Relaxed structures from a DFT study of P at the coincidence interface of Ru(0001) with Ti-terminated TiN(111)

They can include metastable forms and reference structures, such as a clean host or a free molecule. Learned potentials proposed many of the starting structures, and made any amorphous part.

A periodic cell (N39PRu95Ti52), relaxed in r2SCAN with the first 42 atoms held:
187
Lattice="10.8172 0 0 -5.4086 9.368 0 5.4086 -3.1227 22.3658" pbc="T T T"
N 11.245 -1.65 18.346
N 12.058 1.209 18.323
N 4.123 1.935 18.346
N 9.988 3.342 18.346
N 8.332 -2.351 18.398
N 14.12 -0.964 18.357
N 6.186 -0.238 18.398
N 9.146 0.509 18.357
N 7.038 2.648 18.37
N 2.091 4.081 18.357
N 4.997 4.837 18.37
N 7.913 5.509 18.37
N 0.021 6.216 18.398
Ti 4.906 -1.505 19.528
Ti 7.875 -0.608 19.528
Ti 10.822 0.037 19.503
Ti 2.873 0.724 19.503
Ti 5.772 1.468 19.542
Ti 11.661 2.865 19.503
Ti 6.649 4.332 19.535
Ti 9.567 5.004 19.542
Ti 1.758 5.74 19.528
Ti 4.608 6.523 19.542
Ti 12.869 -2.195 19.551
Ti 8.705 2.208 19.551
Ti 3.782 3.613 19.551
Ru 5.323 3.512 21.736
Ru 8.022 3.593 21.736
Ru 6.603 5.89 21.736
Ru 10.685 -1.152 21.754
Ru 13.416 -1.059 21.762
Ru 3.972 1.2 21.754
Ru 6.758 1.179 21.762
Ru 9.415 1.167 21.762
Ru 12.058 1.209 21.77
Ru 2.526 3.518 21.762
Ru 10.7 3.578 21.754
Ru 3.865 5.813 21.762
Ru 9.325 6.002 21.762
Ru 8.022 -1.197 21.864
Ru 5.342 -1.083 21.864
Ru 1.175 5.907 21.864
Ru 5.281 0.387 1.536
Ru 7.978 0.416 1.535
Ru 6.642 2.746 1.523
Ru -0.079 5.087 1.533
Ru 2.616 5.112 1.534
Ru 5.302 5.106 1.524
Ru 8.014 5.086 1.525
Ru -1.454 7.408 1.531
Ru 1.243 7.436 1.506
Ru 3.939 7.46 1.533
Ru 2.595 0.382 1.586
Ru 10.687 0.426 1.595
Ru 3.956 2.742 1.552
Ru 1.27 2.762 1.588
Ru 9.36 2.763 1.551
Ru 6.642 7.435 1.55
Ru 6.648 -0.394 3.648
Ru 8 1.959 3.649
Ru -1.454 4.307 3.647
Ru 6.653 4.294 3.649
Ru -2.809 6.628 3.646
Ru -0.098 6.634 3.646
Ru 2.594 6.642 3.646
Ru 1.239 -0.398 3.671
Ru 3.961 -0.409 3.654
Ru 9.338 -0.387 3.651
Ru 2.613 1.95 3.672
Ru 5.309 1.945 3.655
Ru -0.109 1.968 3.675
Ru 1.26 4.311 3.658
Ru 3.957 4.298 3.654
Ru 5.292 6.635 3.651
Ru 2.614 0.372 5.788
Ru 5.316 0.372 5.825
Ru 8.002 0.394 5.807
Ru 10.704 0.378 5.795
Ru 1.263 2.717 5.795
Ru 3.969 2.706 5.826
Ru 6.667 2.72 5.827
Ru 9.348 2.735 5.803
Ru -0.101 5.061 5.826
Ru 2.606 5.051 5.823
Ru 5.306 5.053 5.825
Ru 8.004 5.059 5.822
Ru -1.457 7.39 5.82
Ru 1.246 7.402 5.821
Ru 3.948 7.385 5.798
Ru 6.644 7.381 5.799
Ru 3.966 -0.434 7.912
Ru 6.689 -0.407 7.948
Ru 9.348 -0.437 7.892
Ru 12.062 -0.437 7.874
Ru 2.626 1.893 7.911
Ru 5.336 1.914 7.947
Ru 10.717 1.945 7.908
Ru 1.257 4.234 7.928
Ru 3.96 4.234 7.939
Ru 9.358 4.285 7.932
Ru -0.104 6.607 7.941
Ru 2.595 6.586 7.93
Ru 5.281 6.585 7.94
Ru 7.979 6.615 7.926
Ru 8.034 1.944 7.952
Ru 6.661 4.264 7.962
P 10.666 0.374 9.698
Ru 2.615 0.271 10
Ru 1.308 2.619 10.048
Ru 5.32 0.282 10.076
Ru 8.123 0.39 10.125
Ru 3.986 2.593 10.086
Ru 6.721 2.7 10.108
Ru 9.426 2.8 10.107
Ru 2.593 4.981 10.072
Ru 5.282 5 10.094
Ru -0.026 5.063 10.065
Ru 7.979 5.092 10.091
Ru 3.864 7.338 10.078
Ru -1.461 7.36 10.061
Ru 1.24 7.382 10.056
Ru 6.542 7.405 10.073
Ti 10.812 0.017 12.119
Ti 5.006 -1.39 12.332
Ti 7.889 -0.716 12.323
Ti 2.953 0.85 12.311
Ti 5.824 1.51 12.289
Ti 8.653 2.191 12.323
Ti 0.733 2.99 12.335
Ti 3.731 3.678 12.298
Ti 6.637 4.367 12.304
Ti 9.514 5.085 12.283
Ti 1.649 5.83 12.324
Ti 4.601 6.49 12.288
Ti 7.525 7.258 12.285
N 9.579 -1.163 13.436
N 12.485 -0.42 13.416
N 10.369 1.694 13.419
N 4.569 0.288 13.48
N 7.451 0.97 13.494
N 2.455 2.485 13.457
N 5.382 3.176 13.47
N 8.294 3.867 13.477
N 0.385 4.631 13.495
N 3.315 5.351 13.484
N 6.265 6.051 13.458
N -1.649 6.762 13.487
N 1.234 7.48 13.509
Ti 11.231 -1.63 14.634
Ti 9.149 0.51 14.647
Ti 12.039 1.233 14.626
Ti 3.323 -0.925 14.664
Ti 6.22 -0.213 14.685
Ti 4.143 1.962 14.679
Ti 7.039 2.667 14.688
Ti 9.962 3.4 14.682
Ti 2.07 4.128 14.677
Ti 4.981 4.856 14.682
Ti 7.908 5.557 14.674
Ti -0.006 6.274 14.68
Ti 2.903 7.006 14.684
N 12.891 -2.135 15.904
N 4.977 -1.418 15.934
N 7.895 -0.694 15.929
N 10.809 0.026 15.885
N 2.895 0.749 15.897
N 5.802 1.467 15.926
N 8.72 2.176 15.909
N 11.635 2.905 15.9
N 3.733 3.641 15.915
N 6.647 4.351 15.919
N 9.56 5.061 15.926
N 1.661 5.798 15.935
N 4.579 6.524 15.915
Ti 12.481 -0.462 17.144
Ti 10.389 1.686 17.149
Ti 6.648 -1.906 17.198
Ti 9.565 -1.179 17.156
Ti 4.56 0.255 17.169
Ti 7.471 0.977 17.161
Ti 2.479 2.425 17.154
Ti 5.383 3.147 17.158
Ti 8.312 3.84 17.157
Ti 0.413 4.576 17.168
Ti 3.33 5.311 17.166
Ti 6.247 6.032 17.154
Ti 9.148 6.729 17.163

A periodic cell (N39PRu95Ti52), relaxed in r2SCAN with the first 42 atoms held:
187
Lattice="10.8172 0 0 -5.4086 9.368 0 5.4086 -3.1227 22.3658" pbc="T T T"
N 11.245 -1.65 18.346
N 12.058 1.209 18.323
N 4.123 1.935 18.346
N 9.988 3.342 18.346
N 8.332 -2.351 18.398
N 14.12 -0.964 18.357
N 6.186 -0.238 18.398
N 9.146 0.509 18.357
N 7.038 2.648 18.37
N 2.091 4.081 18.357
N 4.997 4.837 18.37
N 7.913 5.509 18.37
N 0.021 6.216 18.398
Ti 4.906 -1.505 19.528
Ti 7.875 -0.608 19.528
Ti 10.822 0.037 19.503
Ti 2.873 0.724 19.503
Ti 5.772 1.468 19.542
Ti 11.661 2.865 19.503
Ti 6.649 4.332 19.535
Ti 9.567 5.004 19.542
Ti 1.758 5.74 19.528
Ti 4.608 6.523 19.542
Ti 12.869 -2.195 19.551
Ti 8.705 2.208 19.551
Ti 3.782 3.613 19.551
Ru 5.323 3.512 21.736
Ru 8.022 3.593 21.736
Ru 6.603 5.89 21.736
Ru 10.685 -1.152 21.754
Ru 13.416 -1.059 21.762
Ru 3.972 1.2 21.754
Ru 6.758 1.179 21.762
Ru 9.415 1.167 21.762
Ru 12.058 1.209 21.77
Ru 2.526 3.518 21.762
Ru 10.7 3.578 21.754
Ru 3.865 5.813 21.762
Ru 9.325 6.002 21.762
Ru 8.022 -1.197 21.864
Ru 5.342 -1.083 21.864
Ru 1.175 5.907 21.864
Ru 5.277 0.407 1.535
Ru 7.975 0.438 1.532
Ru 6.637 2.767 1.522
Ru -0.083 5.108 1.535
Ru 2.612 5.13 1.531
Ru 5.297 5.124 1.522
Ru 8.008 5.106 1.523
Ru -1.461 7.429 1.531
Ru 1.239 7.455 1.519
Ru 3.933 7.483 1.536
Ru 2.59 0.4 1.587
Ru 10.681 0.445 1.588
Ru 1.265 2.784 1.588
Ru 3.951 2.762 1.551
Ru 9.357 2.783 1.552
Ru 6.635 7.453 1.552
Ru 6.643 -0.356 3.647
Ru 5.298 1.98 3.645
Ru 7.994 1.997 3.647
Ru -1.46 4.342 3.646
Ru 3.95 4.332 3.647
Ru 6.646 4.332 3.643
Ru -2.824 6.668 3.647
Ru -0.11 6.675 3.647
Ru 2.587 6.679 3.646
Ru 5.282 6.675 3.646
Ru 1.229 -0.36 3.679
Ru 3.948 -0.373 3.664
Ru 9.328 -0.346 3.663
Ru -0.118 2.002 3.678
Ru 2.6 1.986 3.679
Ru 1.252 4.348 3.664
Ru 2.595 0.417 5.804
Ru 5.304 0.422 5.816
Ru 7.998 0.446 5.813
Ru 10.685 0.429 5.803
Ru 1.242 2.786 5.802
Ru 3.965 2.765 5.813
Ru 6.646 2.779 5.822
Ru 9.341 2.798 5.813
Ru -0.116 5.129 5.816
Ru 2.6 5.103 5.811
Ru 5.296 5.11 5.822
Ru 7.99 5.114 5.821
Ru 6.625 7.438 5.813
Ru -1.485 7.452 5.812
Ru 1.235 7.457 5.825
Ru 3.926 7.452 5.816
Ru 3.937 -0.361 7.93
Ru 6.673 -0.358 7.94
Ru 12.029 -0.364 7.883
Ru 9.338 -0.346 7.931
Ru 2.607 1.979 7.882
Ru 5.322 1.958 7.935
Ru 8.012 2.031 7.928
Ru 10.698 2.015 7.881
Ru 1.243 4.338 7.927
Ru 3.963 4.299 7.927
Ru 9.361 4.378 7.935
Ru 2.565 6.649 7.938
Ru -0.13 6.708 7.938
Ru 5.245 6.665 7.935
Ru 7.951 6.672 7.93
Ru 6.644 4.334 7.962
Ru 2.542 0.402 9.965
Ru 10.686 0.481 9.966
Ru 1.276 2.754 9.96
P 1.236 7.458 10.013
Ru 5.35 0.245 10.13
Ru 8.096 0.566 10.087
Ru 3.978 2.64 10.074
Ru 6.679 2.773 10.095
Ru 9.44 2.874 10.074
Ru 2.649 4.951 10.09
Ru 5.269 5.082 10.093
Ru 7.976 5.149 10.093
Ru 0.013 5.266 10.13
Ru -1.643 7.483 10.091
Ru 3.738 7.493 10.132
Ru 6.509 7.486 10.074
Ti 5.019 -1.453 12.291
Ti 7.871 -0.734 12.294
Ti 10.827 -0.093 12.308
Ti 2.992 0.786 12.307
Ti 5.844 1.483 12.278
Ti 8.699 2.153 12.304
Ti 0.738 2.931 12.307
Ti 3.747 3.648 12.305
Ti 6.654 4.332 12.296
Ti 9.525 5.055 12.279
Ti 1.66 5.811 12.29
Ti 4.591 6.457 12.28
Ti 7.514 7.192 12.305
N 12.519 -0.468 13.434
N 10.382 1.65 13.432
N 2.467 2.442 13.432
N 9.554 -1.205 13.47
N 4.589 0.244 13.471
N 7.467 0.947 13.483
N 5.394 3.15 13.469
N 8.303 3.832 13.469
N 0.405 4.587 13.47
N 3.314 5.318 13.482
N 6.258 6.01 13.468
N -1.643 6.728 13.483
N 1.243 7.455 13.483
Ti 12.061 1.209 14.633
Ti 11.24 -1.673 14.675
Ti 3.327 -0.958 14.666
Ti 6.223 -0.239 14.671
Ti 9.143 0.487 14.667
Ti 4.148 1.94 14.676
Ti 7.05 2.643 14.682
Ti 9.974 3.358 14.675
Ti 2.076 4.097 14.665
Ti 4.99 4.83 14.683
Ti 7.912 5.521 14.681
Ti 0.008 6.245 14.67
Ti 2.908 6.988 14.672
N 12.901 -2.158 15.912
N 4.989 -1.439 15.929
N 7.893 -0.712 15.929
N 10.814 0.006 15.897
N 2.906 0.73 15.897
N 5.808 1.448 15.919
N 8.723 2.162 15.911
N 11.641 2.889 15.896
N 3.736 3.621 15.911
N 6.651 4.331 15.919
N 9.569 5.044 15.919
N 1.662 5.778 15.929
N 4.575 6.502 15.919
Ti 10.392 1.678 17.15
Ti 6.65 -1.914 17.194
Ti 9.563 -1.19 17.165
Ti 12.485 -0.47 17.15
Ti 4.566 0.246 17.165
Ti 7.471 0.969 17.16
Ti 2.482 2.419 17.151
Ti 5.386 3.138 17.155
Ti 8.316 3.832 17.154
Ti 0.413 4.569 17.165
Ti 3.328 5.302 17.16
Ti 6.249 6.024 17.155
Ti 9.152 6.722 17.16

A periodic cell (N39PRu95Ti52), relaxed in r2SCAN with the first 42 atoms held:
187
Lattice="10.8172 0 0 -5.4086 9.368 0 5.4086 -3.1227 22.3658" pbc="T T T"
N 11.245 -1.65 18.346
N 12.058 1.209 18.323
N 4.123 1.935 18.346
N 9.988 3.342 18.346
N 8.332 -2.351 18.398
N 14.12 -0.964 18.357
N 6.186 -0.238 18.398
N 9.146 0.509 18.357
N 7.038 2.648 18.37
N 2.091 4.081 18.357
N 4.997 4.837 18.37
N 7.913 5.509 18.37
N 0.021 6.216 18.398
Ti 4.906 -1.505 19.528
Ti 7.875 -0.608 19.528
Ti 10.822 0.037 19.503
Ti 2.873 0.724 19.503
Ti 5.772 1.468 19.542
Ti 11.661 2.865 19.503
Ti 6.649 4.332 19.535
Ti 9.567 5.004 19.542
Ti 1.758 5.74 19.528
Ti 4.608 6.523 19.542
Ti 12.869 -2.195 19.551
Ti 8.705 2.208 19.551
Ti 3.782 3.613 19.551
Ru 5.323 3.512 21.736
Ru 8.022 3.593 21.736
Ru 6.603 5.89 21.736
Ru 10.685 -1.152 21.754
Ru 13.416 -1.059 21.762
Ru 3.972 1.2 21.754
Ru 6.758 1.179 21.762
Ru 9.415 1.167 21.762
Ru 12.058 1.209 21.77
Ru 2.526 3.518 21.762
Ru 10.7 3.578 21.754
Ru 3.865 5.813 21.762
Ru 9.325 6.002 21.762
Ru 8.022 -1.197 21.864
Ru 5.342 -1.083 21.864
Ru 1.175 5.907 21.864
Ru 5.286 0.402 1.536
Ru 7.981 0.432 1.534
Ru 6.644 2.762 1.523
Ru -0.076 5.104 1.534
Ru 2.62 5.129 1.531
Ru 5.305 5.12 1.523
Ru 8.017 5.102 1.522
Ru -1.452 7.425 1.534
Ru 1.245 7.451 1.506
Ru 3.941 7.478 1.545
Ru 2.595 0.396 1.587
Ru 10.69 0.442 1.586
Ru 1.272 2.779 1.587
Ru 3.958 2.758 1.552
Ru 9.363 2.779 1.551
Ru 6.643 7.45 1.554
Ru 8.004 1.986 3.645
Ru -1.447 4.336 3.646
Ru 6.662 4.322 3.643
Ru -2.806 6.663 3.645
Ru 2.601 6.675 3.647
Ru 5.297 6.666 3.647
Ru 1.24 -0.365 3.676
Ru 3.965 -0.378 3.661
Ru 6.653 -0.364 3.657
Ru 9.344 -0.353 3.656
Ru -0.102 1.999 3.674
Ru 2.616 1.978 3.678
Ru 5.313 1.972 3.655
Ru 1.266 4.341 3.656
Ru 3.962 4.326 3.652
Ru -0.095 6.667 3.651
Ru 2.606 0.399 5.797
Ru 5.324 0.411 5.833
Ru 8.012 0.428 5.812
Ru 10.714 0.427 5.796
Ru 1.266 2.775 5.797
Ru 3.981 2.76 5.824
Ru 6.674 2.766 5.821
Ru 9.359 2.785 5.814
Ru -0.095 5.113 5.822
Ru 2.622 5.11 5.819
Ru 5.313 5.083 5.804
Ru 8.01 5.111 5.819
Ru -1.457 7.436 5.824
Ru 3.952 7.447 5.825
Ru 6.651 7.434 5.806
Ru 1.258 7.452 5.818
Ru 3.962 -0.381 7.926
Ru 9.374 -0.355 7.943
Ru 12.041 -0.372 7.892
Ru 2.63 1.946 7.882
Ru 5.343 1.965 7.94
Ru 8.041 1.988 7.933
Ru 10.725 2.023 7.874
Ru 1.282 4.334 7.913
Ru 3.973 4.287 7.943
Ru 9.361 4.357 7.931
Ru 5.287 6.611 7.897
Ru -0.098 6.663 7.935
Ru 7.971 6.68 7.935
Ru 6.688 -0.363 7.964
Ru 6.674 4.317 7.951
Ru 2.633 6.659 7.962
Ru 2.557 0.322 9.986
Ru 10.764 0.585 10.002
Ru 1.346 2.765 9.956
P 3.85 7.555 9.956
Ru 5.323 0.335 10.087
Ru 8.065 0.434 10.126
Ru 3.982 2.63 10.071
Ru 6.725 2.77 10.098
Ru 9.431 2.856 10.066
Ru 5.305 4.974 10.106
Ru -0.016 5.125 10.063
Ru 2.628 5.055 10.125
Ru 7.976 5.16 10.091
Ru -1.448 7.437 10.067
Ru 1.206 7.43 10.097
Ru 6.344 7.495 10.107
Ti 4.567 6.449 12.235
Ti 5.005 -1.418 12.342
Ti 7.865 -0.734 12.306
Ti 10.834 -0.055 12.321
Ti 2.971 0.811 12.308
Ti 5.832 1.492 12.288
Ti 8.685 2.154 12.295
Ti 0.716 2.931 12.295
Ti 3.724 3.659 12.291
Ti 6.64 4.338 12.302
Ti 9.507 5.059 12.276
Ti 1.615 5.796 12.349
Ti 7.506 7.207 12.257
N 9.551 -1.211 13.427
N 12.51 -0.463 13.431
N 10.367 1.661 13.444
N 2.451 2.454 13.44
N 6.239 6.023 13.44
N 4.576 0.267 13.479
N 7.454 0.946 13.488
N 5.38 3.157 13.465
N 8.296 3.834 13.463
N 0.379 4.585 13.483
N 3.303 5.323 13.482
N -1.66 6.734 13.481
N 1.227 7.46 13.516
Ti 12.05 1.214 14.641
Ti 11.223 -1.677 14.653
Ti 3.313 -0.948 14.663
Ti 6.215 -0.232 14.685
Ti 9.135 0.479 14.658
Ti 4.142 1.945 14.676
Ti 7.042 2.65 14.683
Ti 9.965 3.364 14.671
Ti 2.067 4.101 14.667
Ti 4.974 4.839 14.666
Ti 7.904 5.532 14.667
Ti -0.014 6.249 14.685
Ti 2.903 6.99 14.673
N 12.892 -2.155 15.904
N 4.979 -1.435 15.936
N 7.891 -0.71 15.931
N 10.808 0.006 15.894
N 2.9 0.734 15.899
N 5.802 1.456 15.923
N 8.717 2.162 15.908
N 11.635 2.892 15.899
N 3.732 3.627 15.911
N 6.643 4.336 15.914
N 9.555 5.045 15.921
N 1.656 5.78 15.934
N 4.572 6.505 15.914
Ti 12.481 -0.469 17.149
Ti 6.649 -1.913 17.197
Ti 9.562 -1.186 17.163
Ti 4.56 0.248 17.168
Ti 7.468 0.971 17.159
Ti 10.388 1.68 17.151
Ti 2.479 2.418 17.153
Ti 5.383 3.141 17.158
Ti 8.313 3.836 17.155
Ti 0.41 4.569 17.168
Ti 3.328 5.304 17.16
Ti 6.247 6.024 17.15
Ti 9.147 6.724 17.162

A periodic cell (N39PRu95Ti52), relaxed in r2SCAN with the first 42 atoms held:
187
Lattice="10.8172 0 0 -5.4086 9.368 0 5.4086 -3.1227 22.3658" pbc="T T T"
N 11.245 -1.65 18.346
N 12.058 1.209 18.323
N 4.123 1.935 18.346
N 9.988 3.342 18.346
N 8.332 -2.351 18.398
N 14.12 -0.964 18.357
N 6.186 -0.238 18.398
N 9.146 0.509 18.357
N 7.038 2.648 18.37
N 2.091 4.081 18.357
N 4.997 4.837 18.37
N 7.913 5.509 18.37
N 0.021 6.216 18.398
Ti 4.906 -1.505 19.528
Ti 7.875 -0.608 19.528
Ti 10.822 0.037 19.503
Ti 2.873 0.724 19.503
Ti 5.772 1.468 19.542
Ti 11.661 2.865 19.503
Ti 6.649 4.332 19.535
Ti 9.567 5.004 19.542
Ti 1.758 5.74 19.528
Ti 4.608 6.523 19.542
Ti 12.869 -2.195 19.551
Ti 8.705 2.208 19.551
Ti 3.782 3.613 19.551
Ru 5.323 3.512 21.736
Ru 8.022 3.593 21.736
Ru 6.603 5.89 21.736
Ru 10.685 -1.152 21.754
Ru 13.416 -1.059 21.762
Ru 3.972 1.2 21.754
Ru 6.758 1.179 21.762
Ru 9.415 1.167 21.762
Ru 12.058 1.209 21.77
Ru 2.526 3.518 21.762
Ru 10.7 3.578 21.754
Ru 3.865 5.813 21.762
Ru 9.325 6.002 21.762
Ru 8.022 -1.197 21.864
Ru 5.342 -1.083 21.864
Ru 1.175 5.907 21.864
Ru 5.266 0.391 1.534
Ru 7.965 0.423 1.543
Ru 6.629 2.751 1.523
Ru 9.349 2.767 1.548
Ru -0.094 5.094 1.534
Ru 2.603 5.117 1.535
Ru 5.289 5.112 1.524
Ru 8 5.092 1.524
Ru -1.469 7.414 1.532
Ru 1.231 7.44 1.504
Ru 6.627 7.441 1.55
Ru 3.925 7.466 1.534
Ru 2.579 0.388 1.587
Ru 10.674 0.43 1.592
Ru 3.944 2.747 1.553
Ru 1.256 2.766 1.59
Ru 6.622 -0.385 3.647
Ru 9.312 -0.378 3.65
Ru 7.977 1.973 3.647
Ru -1.478 4.319 3.647
Ru 6.627 4.306 3.644
Ru -2.837 6.642 3.646
Ru -0.125 6.644 3.648
Ru 1.212 -0.386 3.675
Ru 3.929 -0.397 3.658
Ru -0.137 1.977 3.678
Ru 2.587 1.958 3.683
Ru 5.282 1.953 3.654
Ru 1.234 4.319 3.66
Ru 3.932 4.308 3.655
Ru 5.27 6.645 3.653
Ru 2.569 6.65 3.651
Ru 2.56 0.377 5.809
Ru 5.268 0.393 5.82
Ru 7.961 0.396 5.813
Ru 10.658 0.394 5.795
Ru 1.215 2.726 5.8
Ru 3.942 2.722 5.822
Ru 6.62 2.738 5.807
Ru 9.327 2.759 5.801
Ru -0.141 5.079 5.819
Ru 2.571 5.068 5.826
Ru 5.275 5.066 5.827
Ru 7.959 5.083 5.822
Ru -1.503 7.41 5.823
Ru 1.211 7.417 5.807
Ru 3.906 7.394 5.795
Ru 6.606 7.415 5.823
Ru 3.905 -0.415 7.921
Ru 6.636 -0.401 7.94
Ru 9.292 -0.438 7.86
Ru 11.959 -0.388 7.919
Ru 2.579 1.913 7.898
Ru 5.292 1.928 7.95
Ru 7.995 1.967 7.928
Ru 10.66 1.953 7.912
Ru 1.213 4.254 7.916
Ru 3.918 4.253 7.938
Ru 9.304 4.329 7.921
Ru -0.15 6.638 7.926
Ru 2.546 6.592 7.944
Ru 5.24 6.615 7.935
Ru 7.926 6.648 7.939
Ru 6.614 4.272 7.965
P 7.832 0.548 9.906
Ru 2.526 0.313 9.997
Ru 1.237 2.624 9.988
Ru -0.063 5.116 10.041
Ru 5.227 0.302 10.115
Ru 10.238 0.48 10.098
Ru 3.942 2.609 10.085
Ru 6.677 2.687 10.133
Ru 9.433 2.929 10.087
Ru 2.535 4.963 10.079
Ru 5.233 5.05 10.092
Ru 7.916 5.137 10.094
Ru 3.828 7.324 10.085
Ru -1.505 7.386 10.076
Ru 1.188 7.376 10.069
Ru 6.473 7.464 10.085
Ti 7.934 -0.72 12.226
Ti 5.029 -1.394 12.337
Ti 10.893 -0.057 12.299
Ti 2.995 0.827 12.314
Ti 5.813 1.531 12.31
Ti 8.713 2.166 12.276
Ti 0.759 2.963 12.313
Ti 3.749 3.677 12.3
Ti 6.663 4.362 12.3
Ti 9.529 5.082 12.279
Ti 1.671 5.829 12.317
Ti 4.619 6.48 12.298
Ti 7.542 7.231 12.286
N 9.595 -1.18 13.449
N 7.48 0.959 13.431
N 10.403 1.676 13.436
N 2.478 2.473 13.45
N 6.679 -1.877 13.482
N 12.55 -0.448 13.465
N 4.598 0.277 13.497
N 5.398 3.175 13.475
N 8.32 3.844 13.457
N 0.405 4.618 13.473
N 3.332 5.345 13.485
N 6.285 6.033 13.467
N -1.628 6.751 13.492
Ti 9.156 0.501 14.646
Ti 12.076 1.234 14.648
Ti 11.261 -1.662 14.676
Ti 3.347 -0.937 14.671
Ti 6.255 -0.217 14.668
Ti 4.159 1.958 14.683
Ti 7.068 2.655 14.666
Ti 9.982 3.383 14.67
Ti 2.082 4.123 14.67
Ti 5.001 4.844 14.683
Ti 7.93 5.542 14.675
Ti 0.017 6.265 14.675
Ti 2.923 7.015 14.666
N 12.911 -2.149 15.914
N 5.003 -1.423 15.933
N 7.906 -0.696 15.922
N 10.82 0.018 15.895
N 2.914 0.744 15.906
N 5.82 1.463 15.92
N 8.731 2.171 15.903
N 11.647 2.902 15.898
N 3.742 3.637 15.915
N 6.661 4.341 15.915
N 9.578 5.056 15.92
N 1.672 5.794 15.93
N 4.586 6.515 15.92
Ti 10.393 1.683 17.148
Ti 6.655 -1.908 17.192
Ti 9.567 -1.18 17.161
Ti 12.488 -0.465 17.152
Ti 4.569 0.252 17.168
Ti 7.475 0.976 17.157
Ti 2.485 2.425 17.157
Ti 5.391 3.145 17.158
Ti 8.318 3.836 17.151
Ti 0.417 4.572 17.167
Ti 3.333 5.311 17.163
Ti 6.253 6.028 17.159
Ti 9.155 6.725 17.162
